Relaxed crystal structures

La4Se3S (Pm-3m), relaxed in r2SCAN+rVV10:
{"group": "Pm-3m", "cell": {"a": 6.031}, "sites": [["La", "1a", 0, 0, 0], ["La", "3c", 0, 0.5, 0.5], ["Se", "3d", 0.5, 0, 0], ["S", "1b", 0.5, 0.5, 0.5]]}

Sc3AsSeS (P3m1), relaxed in r2SCAN+rVV10:
{"group": "P3m1", "cell": {"a": 3.798, "c": 9.285}, "sites": [["As", "1a", 0, 0, 0], ["Sc", "1b", "1/3", "2/3", 0.1601], ["Se", "1c", "2/3", "1/3", 0.3433], ["Sc", "1a", 0, 0, 0.5238], ["S", "1b", "1/3", "2/3", 0.672], ["Sc", "1c", "2/3", "1/3", 0.8301]]}

Lu3AsSeS (Imm2), relaxed in r2SCAN+rVV10:
{"group": "Imm2", "cell": {"a": 3.91, "b": 5.53, "c": 11.742}, "sites": [["As", "2a", 0, 0, 0], ["Se", "2a", 0, 0, 0.3374], ["S", "2a", 0, 0, 0.6717], ["Lu", "2b", 0, 0.5, 0.0146], ["Lu", "2b", 0, 0.5, 0.3333], ["Lu", "2b", 0, 0.5, 0.6622]]}

Lu3AsSeS (Imm2), relaxed in r2SCAN:
{"group": "Imm2", "cell": {"a": 3.926, "b": 5.552, "c": 11.794}, "sites": [["As", "2a", 0, 0, 0], ["Se", "2a", 0, 0, 0.3372], ["S", "2a", 0, 0, 0.6718], ["Lu", "2b", 0, 0.5, 0.0149], ["Lu", "2b", 0, 0.5, 0.3336], ["Lu", "2b", 0, 0.5, 0.6617]]}

Er3AsSeS (Imm2), relaxed in r2SCAN+rVV10:
{"group": "Imm2", "cell": {"a": 3.961, "b": 5.601, "c": 11.889}, "sites": [["As", "2a", 0, 0, 0], ["Se", "2a", 0, 0, 0.3367], ["S", "2a", 0, 0, 0.6709], ["Er", "2b", 0, 0.5, 0.0122], ["Er", "2b", 0, 0.5, 0.3338], ["Er", "2b", 0, 0.5, 0.6625]]}

Er4HfAs2Se2S (Immm), relaxed in r2SCAN+rVV10:
{"group": "Immm", "cell": {"a": 3.938, "b": 5.583, "c": 19.677}, "sites": [["S", "2a", 0, 0, 0], ["Se", "4i", 0, 0, 0.2002], ["As", "4i", 0, 0, 0.4055], ["Hf", "2d", 0.5, 0, 0.5], ["Er", "4j", 0.5, 0, 0.3083], ["Er", "4j", 0.5, 0, 0.0922]]}

Ho3AsSeS (Imm2), relaxed in r2SCAN+rVV10:
{"group": "Imm2", "cell": {"a": 3.981, "b": 5.629, "c": 11.951}, "sites": [["As", "2a", 0, 0, 0], ["Se", "2a", 0, 0, 0.3367], ["S", "2a", 0, 0, 0.6707], ["Ho", "2b", 0, 0.5, 0.0118], ["Ho", "2b", 0, 0.5, 0.3339], ["Ho", "2b", 0, 0.5, 0.6625]]}

Ho3AsSeS (P3m1), relaxed in r2SCAN+rVV10:
{"group": "P3m1", "cell": {"a": 3.985, "c": 9.732}, "sites": [["As", "1a", 0, 0, 0], ["Ho", "1b", "1/3", "2/3", 0.1618], ["Se", "1c", "2/3", "1/3", 0.3433], ["Ho", "1a", 0, 0, 0.521], ["S", "1b", "1/3", "2/3", 0.6709], ["Ho", "1c", "2/3", "1/3", 0.8303]]}

Ho3AsSeS (P63mc), relaxed in r2SCAN+rVV10:
{"group": "P6_3mc", "cell": {"a": 3.968, "c": 19.758}, "sites": [["As", "2b", "1/3", "2/3", 0], ["Ho", "2b", "1/3", "2/3", 0.5786], ["Se", "2a", 0, 0, 0.1728], ["Ho", "2b", "1/3", "2/3", 0.7639], ["S", "2b", "1/3", "2/3", 0.3373], ["Ho", "2a", 0, 0, 0.4161]]}

Ho3AsSeS (C2/m), relaxed in r2SCAN+rVV10:
{"group": "C2/m", "cell": {"a": 6.902, "b": 11.93, "c": 6.908, "beta": 109.5}, "sites": [["As", "4g", 0, 0.1697, 0], ["S", "2b", 0, 0.5, 0], ["S", "2c", 0, 0, 0.5], ["Se", "4h", 0, 0.333, 0.5], ["Ho", "4i", 0.2385, 0, 0.2414], ["Ho", "8j", 0.2502, 0.3388, 0.2412]]}
